Relaxed surfaces of TaCu (P4/nmm)

Miller indices refer to the conventional cell with roughly a = 3.1 Å, c = 6.0 Å. A slab's termination, or an adsorbate's site, needn't be the most stable one. Unless it was free, the lattice is the bulk crystal's, which may come from another functional.

A (001) slab (6 Cu and 6 Ta atoms), relaxed in r2SCAN+rVV10:
12
Lattice="3.2191 0 0 0 3.2191 0 0 0 30.8677" pbc="T T F"
Cu 2.414 2.414 7.513
Ta 0.805 0.805 8.857
Ta 2.414 2.414 10.499
Cu 0.805 0.805 11.952
Cu 2.414 2.414 13.169
Ta 0.805 0.805 14.609
Ta 2.414 2.414 16.259
Cu 0.805 0.805 17.699
Cu 2.414 2.414 18.916
Ta 0.805 0.805 20.369
Ta 2.414 2.414 22.011
Cu 0.805 0.805 23.354

A (102) slab (14 Cu and 14 Ta atoms), relaxed in r2SCAN+rVV10:
28
Lattice="3.2191 0 0 0 8.6189 0 0 0 27.8994" pbc="T T F"
Ta 2.414 1.314 7.459
Ta 0.805 3.507 7.631
Cu 2.414 5.608 7.75
Cu 0.805 7.613 7.655
Ta 0.805 1.091 9.647
Cu 0.805 5.186 9.677
Ta 2.414 7.379 9.702
Cu 2.414 3.226 9.774
Cu 0.805 2.88 11.685
Cu 2.414 0.929 11.843
Ta 2.414 5.049 11.795
Ta 0.805 7.392 11.96
Cu 0.805 0.697 13.796
Ta 2.414 2.835 13.806
Ta 0.805 5.19 14.094
Cu 2.414 7.328 14.103
Ta 2.414 0.633 15.939
Ta 0.805 2.976 16.104
Cu 0.805 7.096 16.056
Cu 2.414 5.145 16.215
Cu 0.805 4.799 18.125
Ta 0.805 0.647 18.197
Cu 2.414 2.839 18.222
Ta 2.414 6.935 18.252
Cu 0.805 2.417 20.149
Cu 2.414 0.412 20.244
Ta 2.414 4.518 20.269
Ta 0.805 6.711 20.441

A (103) slab (14 Cu and 14 Ta atoms), relaxed in r2SCAN+rVV10:
28
Lattice="3.2191 0 0 0 11.2293 0 0 0 26.1682" pbc="T T F"
Cu 0.805 0.955 7.803
Ta 2.414 3.16 7.893
Ta 0.805 5.258 8.449
Cu 2.414 7.26 8.884
Cu 0.805 9.183 8.856
Ta 2.414 0.053 9.659
Ta 0.805 2.539 10.022
Cu 2.414 4.659 10.495
Cu 0.805 6.628 10.753
Ta 2.414 8.822 10.965
Ta 0.805 11.054 11.843
Cu 2.414 1.964 12.11
Cu 0.805 3.996 12.29
Ta 2.414 6.138 12.825
Ta 0.805 8.327 13.343
Cu 2.414 10.469 13.878
Cu 0.805 1.271 14.058
Ta 2.414 3.411 14.325
Ta 0.805 5.643 15.203
Cu 2.414 7.836 15.415
Cu 0.805 9.806 15.673
Ta 2.414 0.696 16.147
Ta 0.805 3.183 16.509
Cu 2.414 5.282 17.312
Cu 0.805 7.205 17.285
Ta 2.414 9.207 17.719
Ta 0.805 0.076 18.275
Cu 2.414 2.281 18.365

A (114) slab (18 Cu and 18 Ta atoms), relaxed in r2SCAN+rVV10 with the first 12 atoms held:
36
Lattice="4.5525 0 0 0 10.758 0 0 0 24.7788" pbc="T T F"
Cu 2.276 2.014 11.088
Ta 2.276 4.703 11.087
Ta 2.276 7.506 11.267
Cu 2.276 10.194 11.266
Cu 0 0.088 12.301
Ta 0 2.777 12.3
Ta 0 5.579 12.479
Cu 0 8.268 12.478
Ta 2.276 0.85 13.512
Cu 2.276 8.919 13.513
Ta 2.276 3.653 13.691
Cu 2.276 6.342 13.69
Cu 0 7.581 7.588
Ta 0 10.349 7.594
Ta 0 2.331 7.836
Cu 0 5.055 7.837
Cu 2.276 3.563 8.513
Cu 2.276 6.025 8.616
Ta 2.276 8.701 8.605
Ta 2.276 0.774 8.738
Cu 0 3.847 9.921
Ta 0 6.602 9.904
Cu 0 1.32 10.143
Ta 0 9.431 10.077
Cu 0 7.036 14.636
Ta 0 9.683 14.702
Ta 0 1.754 14.875
Cu 0 4.508 14.857
Ta 2.276 7.582 16.041
Cu 2.276 2.33 16.163
Ta 2.276 10.413 16.174
Cu 2.276 4.793 16.266
Cu 0 3.301 16.942
Ta 0 6.024 16.942
Cu 0 0.775 17.191
Ta 0 8.765 17.185
